Relaxed surfaces of TlAu3Cu4O12 (Im-3)

Miller indices refer to the conventional cell with roughly a = 7.5 Å. A slab's termination, or an adsorbate's site, needn't be the most stable one. Unless it was free, the lattice is the bulk crystal's, which may come from another functional.

A (110) slab (12 Au, 16 Cu, 48 O and 4 Tl atoms), relaxed in r2SCAN with the first 32 atoms held:
80
Lattice="7.4592 0 0 0 10.5489 0 0 0 24.3013" pbc="T T F"
O 0 0.648 10.622
O 3.73 5.922 10.622
Cu 1.865 0 10.762
Cu 5.594 0 10.762
Au 0 2.637 10.762
Au 3.73 2.637 10.762
Cu 1.865 5.274 10.762
Cu 5.594 5.274 10.762
Au 0 7.912 10.762
Au 3.73 7.912 10.762
O 0 4.627 10.902
O 3.73 9.901 10.902
O 2.422 1.572 11.827
O 5.037 1.572 11.827
O 1.308 6.847 11.827
O 6.152 6.847 11.827
O 2.224 4.35 12.474
O 5.236 4.35 12.474
O 1.506 9.624 12.474
O 5.953 9.624 12.474
O 0 2.778 12.751
O 3.73 8.052 12.751
Au 0 0 13.399
Tl 3.73 0 13.399
Cu 1.865 2.637 13.399
Cu 5.594 2.637 13.399
Tl 0 5.274 13.399
Au 3.73 5.274 13.399
Cu 1.865 7.912 13.399
Cu 5.594 7.912 13.399
O 3.73 2.497 14.047
O 0 7.771 14.047
O 1.481 4.079 7.186
O 5.978 4.079 7.186
O 2.248 9.353 7.186
O 5.211 9.353 7.186
O 3.73 2.867 7.526
O 0 8.142 7.526
Au 0 5.109 7.974
Au 3.73 10.383 7.974
Cu 1.883 2.558 8.09
Cu 5.577 2.558 8.09
Cu 1.847 7.833 8.09
Cu 5.612 7.833 8.09
Tl 3.73 5.018 8.244
Tl 0 10.292 8.244
O 0 2.338 8.674
O 3.73 7.612 8.674
O 2.198 0.863 8.792
O 5.261 0.863 8.792
O 1.532 6.138 8.792
O 5.928 6.138 8.792
O 2.391 3.721 9.795
O 5.068 3.721 9.795
O 1.339 8.995 9.795
O 6.12 8.995 9.795
O 1.507 0.945 14.269
O 5.953 0.945 14.268
O 2.223 6.219 14.269
O 5.236 6.219 14.268
O 1.372 3.628 15.154
O 6.088 3.629 15.153
O 2.357 8.902 15.154
O 5.101 8.903 15.153
O 3.73 0.471 15.965
O 0 5.745 15.965
Au 3.73 2.441 16.122
Au 0 2.53 16.112
Cu 1.935 5.187 16.06
Cu 5.525 5.187 16.06
Au -0.001 7.716 16.122
Au 3.73 7.804 16.112
Cu 1.795 10.462 16.06
Cu 5.664 10.462 16.06
O 3.73 4.408 16.407
O 7.458 9.682 16.407
O 1.44 1.475 16.96
O 6.018 1.476 16.959
O 2.289 6.75 16.96
O 5.171 6.75 16.959

A (100) slab (12 Au, 16 Cu, 48 O and 4 Tl atoms), relaxed in r2SCAN:
80
Lattice="7.4592 0 0 0 7.4592 0 0 0 29.3184" pbc="T T F"
O 3.018 3.653 7.163
O 4.441 3.806 7.163
Cu 5.662 2.406 7.494
Cu 1.798 5.053 7.494
O 7.416 2.189 7.637
O 0.043 5.27 7.637
Au 3.73 0 9.004
O 5.185 1.362 9.02
Au 0 3.73 8.981
O 2.274 6.097 9.02
Tl 0 0 9.079
O 2.182 1.242 9.072
Au 3.73 3.73 9.133
O 5.277 6.218 9.072
O 7.447 2.237 10.318
O 0.012 5.222 10.318
O 2.426 3.697 10.616
O 5.033 3.762 10.616
Cu 1.866 1.819 10.909
Cu 5.593 1.87 10.933
Cu 1.866 5.589 10.933
Cu 5.593 5.64 10.909
O 6.156 0.019 11.296
O 1.303 7.44 11.296
O 3.733 1.487 11.473
O 3.727 5.972 11.473
Au 0 0 12.806
Au 3.73 0 12.793
O 1.501 2.416 12.786
O 5.958 2.419 12.79
Au 0 3.73 12.785
Tl 3.73 3.73 12.822
O 1.502 5.04 12.79
O 5.958 5.043 12.786
O 3.729 1.509 14.099
O 3.73 5.95 14.099
O 6.149 0.002 14.311
O 1.31 7.458 14.311
Cu 1.862 1.865 14.654
Cu 5.592 1.864 14.667
Cu 1.867 5.595 14.667
Cu 5.597 5.594 14.654
O 2.42 3.728 15.011
O 5.04 3.731 15.011
O 0 2.22 15.222
O 0 5.239 15.222
Tl 0 0 16.499
Au 3.73 0 16.536
O 2.228 1.31 16.531
O 5.231 1.313 16.535
Au 0 3.73 16.528
Au 3.73 3.73 16.515
O 2.228 6.146 16.535
O 5.231 6.149 16.531
O 0.003 2.242 17.848
O 7.456 5.217 17.848
O 2.426 3.711 18.025
O 5.033 3.749 18.025
Cu 1.864 1.86 18.388
Cu 5.596 1.911 18.412
Cu 1.863 5.549 18.412
Cu 5.595 5.599 18.388
O 6.156 0.032 18.705
O 1.304 7.427 18.705
O 3.717 1.493 19.003
O 3.742 5.966 19.003
Au 0 0 20.188
O 5.912 2.488 20.249
Tl 3.73 3.73 20.242
O 1.548 4.971 20.249
Au 3.73 0 20.339
O 1.455 2.367 20.302
Au 0 3.73 20.317
O 6.004 5.092 20.302
O 3.687 1.541 21.683
O 3.772 5.918 21.683
Cu 1.933 1.323 21.828
Cu 5.526 6.136 21.828
O 6.748 0.076 22.159
O 0.711 7.383 22.159

A (211) slab (24 Au, 32 Cu, 96 O and 8 Tl atoms), relaxed in r2SCAN with the first 64 atoms held:
160
Lattice="10.5489 0 0 0 12.9197 0 0 0 27.4366" pbc="T T F"
O 8.977 2.682 11.475
O 8.977 9.142 11.475
O 6.199 2.039 11.687
O 6.199 8.499 11.687
O 4.627 4.421 11.847
O 4.627 10.881 11.847
Cu 2.637 1.077 11.928
Cu 7.912 1.077 11.928
Au 2.637 4.307 11.928
Au 7.912 4.307 11.928
Cu 2.637 7.537 11.928
Cu 7.912 7.537 11.928
Au 2.637 10.766 11.928
Au 7.912 10.766 11.928
O 0.648 4.192 12.009
O 0.648 10.652 12.009
O 9.624 0.115 12.169
O 9.624 6.574 12.169
O 6.847 5.931 12.381
O 6.847 12.391 12.381
O 4.35 0.529 12.754
O 4.35 6.989 12.754
O 2.497 2.682 13.076
O 2.497 9.142 13.076
O 1.572 0.115 13.29
O 1.572 6.574 13.29
Tl 0 2.153 13.45
Au 5.274 2.153 13.45
Cu 0 5.383 13.45
Cu 5.274 5.383 13.45
Tl 0 8.613 13.45
Au 5.274 8.613 13.45
Cu 0 11.843 13.45
Cu 5.274 11.843 13.45
O 8.977 4.192 13.61
O 8.977 10.652 13.61
O 8.052 1.624 13.824
O 8.052 8.084 13.824
O 6.199 3.778 14.146
O 6.199 10.238 14.146
O 3.702 4.835 14.52
O 3.702 11.295 14.52
O 0.925 4.192 14.732
O 0.925 10.652 14.732
O 9.901 0.115 14.892
O 9.901 6.574 14.892
Au 2.637 0 14.973
Au 7.912 0 14.973
Cu 2.637 3.23 14.973
Cu 7.912 3.23 14.973
Au 2.637 6.46 14.973
Au 7.912 6.46 14.973
Cu 2.637 9.69 14.973
Cu 7.912 9.69 14.973
O 5.922 6.345 15.054
O 5.922 12.805 15.054
O 4.35 2.268 15.214
O 4.35 8.728 15.214
O 1.572 1.624 15.426
O 1.572 8.084 15.426
O 9.624 2.682 15.8
O 9.624 9.142 15.8
O 7.771 4.835 16.122
O 7.771 11.295 16.122
O 1.237 2.167 7.198
O 1.237 8.626 7.198
O 9.18 6.053 7.519
O 9.18 12.512 7.519
Cu 10.478 0.918 7.655
Tl 10.406 4.135 7.688
Cu 10.479 7.378 7.655
Tl 10.406 10.595 7.687
O 7.946 3.847 7.815
O 7.946 10.307 7.815
O 3.494 0.419 8.294
O 3.494 6.879 8.294
Au 2.573 2.095 8.742
O 1.047 6.144 8.673
Au 2.573 8.554 8.742
O 1.047 12.604 8.673
Au 7.756 2.179 8.834
O 9.749 2.223 8.847
Au 7.756 8.639 8.834
O 9.749 8.683 8.847
O 5.808 2.139 8.937
Cu 7.931 5.341 8.857
O 5.808 8.599 8.937
Cu 7.931 11.801 8.857
Cu 2.709 5.38 8.965
Cu 2.709 11.84 8.965
O 1.696 3.779 9.244
O 4.447 4.736 9.183
O 1.696 10.239 9.244
O 4.447 11.195 9.183
O 7.626 0.465 9.835
O 7.627 6.925 9.835
O 9.7 4.749 9.88
O 9.7 11.209 9.88
Tl 5.25 0.172 10.192
O 6.87 4.488 10.205
Tl 5.25 6.632 10.192
O 6.87 10.948 10.205
Cu 5.236 3.339 10.326
Cu 5.236 9.798 10.326
O 3.691 2.053 10.426
O 3.691 8.513 10.426
Cu 0.016 3.181 10.472
Au 0.065 6.391 10.454
Cu 0.016 9.64 10.472
Au 0.065 12.851 10.454
O 2.729 5.975 10.871
O 2.729 12.434 10.871
O 0.952 1.602 11.085
O 0.952 8.062 11.085
O 6.803 2.364 16.333
Tl 5.409 4.317 16.318
O 6.803 8.824 16.333
Tl 5.409 10.777 16.318
Cu 5.345 1.186 16.383
Cu 5.345 7.646 16.383
Au 0.017 4.199 16.539
Au 0.017 10.659 16.539
Cu 0.091 0.984 16.599
O 3.826 6.442 16.566
Cu 0.091 7.444 16.599
O 3.826 12.902 16.566
O 2.722 3.784 16.917
O 2.722 10.244 16.917
O 1.007 5.784 17.31
O 1.007 12.244 17.31
O 9.183 0.549 17.787
O 4.748 2.401 17.807
O 9.183 7.009 17.787
O 4.748 8.86 17.807
Cu 2.822 5.435 17.893
Cu 2.822 11.895 17.893
Au 2.798 2.151 18.039
Au 2.798 8.611 18.039
O 0.877 1.941 18.117
O 0.877 8.401 18.117
O 9.522 3.971 18.23
O 9.522 10.43 18.23
Au 8.303 2.206 18.526
O 4.835 4.966 18.499
Cu 8.276 5.421 18.47
Au 8.303 8.666 18.526
O 4.836 11.426 18.498
Cu 8.277 11.881 18.47
O 3.142 0.445 19.127
O 3.142 6.905 19.127
O 7.229 0.401 19.158
O 7.353 3.886 19.2
O 7.229 6.861 19.158
O 7.353 10.346 19.2
Au 5.202 0.304 19.349
Cu 5.581 3.373 19.289
Au 5.202 6.764 19.349
Cu 5.581 9.833 19.288
O 5.327 1.978 20.337
O 5.327 8.438 20.337

A (111) slab (18 Au, 24 Cu, 72 O and 6 Tl atoms, net moment 5.4 μB), relaxed in r2SCAN with the first 50 atoms held:
120
Lattice="10.5489 0 0 5.2745 9.1356 0 0 0 27.4343" pbc="T T F"
O 4.627 1.604 11.392
O 6.847 3.205 11.392
O 4.35 4.327 11.392
Au 2.637 1.523 11.507
Au 7.912 1.523 11.507
Au 5.274 6.09 11.507
Tl 10.549 6.09 11.507
O 11.197 1.442 11.621
O 6.199 7.854 11.621
O 14.251 8.976 11.621
O 12.121 4.115 12.035
O 8.052 5.716 12.035
O 11.474 8.44 12.035
Cu 5.274 3.045 12.583
Cu 10.549 3.045 12.583
Cu 7.912 7.613 12.583
Cu 13.186 7.613 12.583
O 2.497 0.374 13.131
O 8.977 1.975 13.131
O 4.35 6.786 13.131
O 9.901 4.649 13.545
O 12.121 6.25 13.545
O 9.624 7.372 13.545
Tl 0 0 13.66
Au 5.274 0 13.66
Au 2.637 4.568 13.66
Au 7.912 4.568 13.66
O 6.199 1.764 13.774
O 3.702 2.885 13.774
O 5.922 4.487 13.774
O 11.474 2.349 14.189
O 6.847 7.16 14.189
O 13.326 8.762 14.189
Cu 2.637 1.523 14.737
Cu 7.912 1.523 14.737
Cu 5.274 6.09 14.737
Cu 10.549 6.09 14.737
O 4.35 0.696 15.284
O 7.771 3.419 15.284
O 3.702 5.021 15.284
O 1.572 0.16 15.699
O 9.624 1.282 15.699
O 4.627 7.694 15.699
Tl 5.274 3.045 15.813
Au 10.549 3.045 15.813
Au 7.912 7.613 15.813
Au 13.186 7.613 15.813
O 11.474 4.809 15.928
O 8.977 5.93 15.928
O 11.197 7.532 15.928
Tl 0 0 7.568
O 11.636 2.1 7.646
O 6.549 7.144 7.646
O 13.461 9.027 7.646
Cu 2.688 1.518 8.44
Cu 7.89 1.569 8.44
Cu 5.245 6.048 8.44
O 4.426 1.074 8.712
O 7.405 3.296 8.712
O 3.992 4.765 8.712
Cu 10.549 6.09 8.81
O 11.726 4.698 9.067
O 8.755 5.768 9.067
O 11.166 7.806 9.067
Au 10.677 3.023 9.184
Au 7.828 7.513 9.184
Au 13.141 7.735 9.184
O 1.61 0.085 9.305
O 9.67 1.352 9.305
O 4.543 7.699 9.305
Tl 5.274 3.045 9.466
O 6.811 1.015 9.932
O 2.748 2.729 9.932
O 6.264 5.391 9.932
Cu 5.213 0.043 10.318
Cu 7.905 4.493 10.318
Cu 2.706 4.599 10.318
Cu 0 0 10.494
O 9.725 3.833 10.783
O 12.916 6.505 10.783
O 9.006 7.933 10.783
O 6.915 1.015 16.373
O 2.696 2.639 16.373
O 6.212 5.481 16.373
Cu 13.158 4.53 16.838
Cu 7.893 4.611 16.838
Cu 10.596 9.13 16.838
Cu 0 0 16.997
O 9.54 3.78 17.344
O 13.055 6.372 17.344
O 9.052 8.12 17.344
O 4.642 1.633 17.778
O 6.814 3.204 17.778
O 4.368 4.299 17.778
Au 2.68 1.509 18.02
Au 7.902 1.566 18.02
Au 5.242 6.06 18.02
Tl 10.549 6.09 18.131
O 11.252 1.415 18.246
O 6.148 7.819 18.246
O 14.247 9.037 18.246
O 12.089 3.954 18.619
O 7.929 5.825 18.619
O 11.629 8.492 18.619
Cu 5.274 3.045 19.012
Cu 10.573 2.961 19.034
Cu 7.827 7.634 19.034
Cu 13.247 7.676 19.034
O 2.797 0.322 19.656
O 8.871 2.261 19.656
O 4.155 6.552 19.656
Au 8.099 4.255 19.883
O 10.032 4.471 19.891
Au 13.364 4.887 19.883
O 12.209 6.452 19.891
O 9.405 7.348 19.891
Au 10.184 9.13 19.883
O 5.855 1.657 20.118
O 3.782 3.237 20.118
O 6.187 4.242 20.118
